Relaxed structures: Fm-3m ScSe(100) on Cmc21 Bi2GeO5(100)

2 cells of ScSe(100) on 1 of Bi2GeO5(100), with [010] along [001]; the film is strained by +0.5% and −1.8% in the plane and +0.4% along its normal. The learned potential PET-MAD placed the film on the substrate, for up to three pairs of terminations. DFT then relaxed up to 6 Å on each side of the interface, with the rest of the substrate held and the rest of the film rigid, and the same atoms of each slab alone.

The interface (12 Bi, 6 Ge, 30 O, 10 Sc and 10 Se atoms), relaxed in r2SCAN+rVV10:
68
Lattice="5.356 0 0 0 5.4836 0 0 0 50.4" pbc="T T F"
O 4.488 0.635 6.819
O 1.809 4.865 6.817
Bi 2.648 1.027 7.711
Bi 5.326 4.469 7.706
O 0.733 0.476 9.198
O 3.412 5.013 9.195
O 3.947 2.351 10.03
O 1.27 3.139 10.027
Ge 0.226 1.696 10.317
Ge 2.904 3.795 10.315
O 0.362 1.156 11.964
O 3.04 4.335 11.962
Bi 2.695 1.226 12.962
Bi 0.017 4.258 12.962
O 4.139 0.052 14.232
O 1.461 5.431 14.232
O 1.461 2.69 14.261
O 4.139 2.794 14.261
Bi 0.017 1.516 15.531
Bi 2.695 3.968 15.531
O 3.13 1.806 16.644
O 0.452 3.678 16.644
O 1.132 0.492 18.164
Ge 2.844 1.027 18.164
Ge 0.166 4.457 18.164
O 3.81 4.992 18.164
O 3.13 1.806 19.684
O 0.452 3.678 19.684
Bi 0.017 1.516 20.797
Bi 2.695 3.968 20.797
O 4.139 0.052 22.097
O 1.461 2.69 22.067
O 4.139 2.794 22.067
O 1.461 5.431 22.097
Bi 2.695 1.226 23.367
Bi 0.017 4.258 23.367
O 0.512 0.957 24.441
O 3.145 4.614 24.604
O 3.812 2.209 25.798
Ge 0.156 1.72 25.946
Ge 2.859 3.694 26.034
O 1.11 3.254 26.082
O 0.397 0.897 27.431
O 3.235 4.254 27.656
Bi 0.093 4.6 28.555
Bi 2.866 2.278 29.067
O 4.242 0.132 30.09
O 1.494 0.221 30.104
Sc 2.825 4.602 31.11
Sc 0.175 1.196 31.224
Se 0.225 3.981 32.461
Se 2.905 1.409 32.637
Sc 0.251 4.025 35
Sc 2.93 1.288 35.16
Se 0.251 1.284 35.333
Se 2.93 4.032 35.347
Sc 0.254 1.286 38.055
Se 2.932 1.286 38.055
Se 0.254 4.028 38.055
Sc 2.932 4.028 38.055
Se 0.249 1.276 40.705
Se 2.927 4.018 40.705
Sc 2.928 1.276 40.856
Sc 0.251 4.018 40.856
Sc 0.247 1.282 43.275
Sc 2.925 4.024 43.275
Se 2.925 1.28 43.647
Se 0.247 4.022 43.647

The slab of Cmc21 Bi2GeO5(100) alone (12 Bi, 6 Ge and 30 O atoms), relaxed in r2SCAN+rVV10:
48
Lattice="5.356 0 0 0 5.4836 0 0 0 35.84" pbc="T T F"
O 4.488 0.635 6.575
O 1.809 4.865 6.573
Bi 2.648 1.027 7.467
Bi 5.326 4.469 7.462
O 0.733 0.476 8.954
O 3.412 5.013 8.952
O 3.947 2.351 9.786
O 1.27 3.139 9.784
Ge 0.226 1.696 10.073
Ge 2.904 3.795 10.071
O 0.362 1.156 11.72
O 3.04 4.335 11.718
Bi 2.695 1.226 12.718
Bi 0.017 4.258 12.718
O 4.139 0.052 13.988
O 1.461 2.69 14.018
O 4.139 2.794 14.018
O 1.461 5.431 13.988
Bi 0.017 1.516 15.287
Bi 2.695 3.968 15.287
O 3.13 1.806 16.401
O 0.452 3.678 16.401
O 1.132 0.492 17.921
Ge 2.844 1.027 17.921
Ge 0.166 4.457 17.921
O 3.81 4.992 17.921
O 3.13 1.806 19.441
O 0.452 3.678 19.441
Bi 0.017 1.516 20.554
Bi 2.695 3.968 20.554
O 1.461 2.69 21.824
O 4.139 2.794 21.824
O 4.139 0.052 21.853
O 1.461 5.431 21.853
Bi 2.695 1.226 23.123
Bi 0.017 4.258 23.123
O 0.333 1.171 24.104
O 3.011 4.316 24.103
Ge 0.219 1.685 25.76
Ge 2.897 3.803 25.76
O 3.954 2.368 26.061
O 1.275 3.121 26.061
O 0.747 0.454 26.856
O 3.424 5.035 26.855
Bi 2.648 1.031 28.375
Bi 5.326 4.459 28.375
O 4.513 0.651 29.226
O 1.834 4.839 29.227

The strained slab of Fm-3m ScSe(100) alone (10 Sc and 10 Se atoms), relaxed in r2SCAN+rVV10:
20
Lattice="5.356 0 0 0 5.4836 0 0 0 25.6" pbc="T T F"
Se 2.964 1.242 7.094
Se 0.286 3.983 7.094
Sc 0.286 1.24 7.56
Sc 2.964 3.984 7.56
Sc 2.964 1.242 9.898
Sc 0.286 3.986 9.898
Se 0.286 1.244 10.155
Se 2.964 3.984 10.155
Sc 0.287 1.249 12.807
Se 2.965 1.249 12.807
Se 0.287 3.991 12.807
Sc 2.965 3.991 12.807
Se 0.282 1.239 15.458
Se 2.96 3.981 15.458
Sc 2.961 1.238 15.609
Sc 0.283 3.98 15.609
Sc 0.28 1.244 18.028
Sc 2.958 3.986 18.028
Se 2.958 1.243 18.4
Se 0.28 3.985 18.4
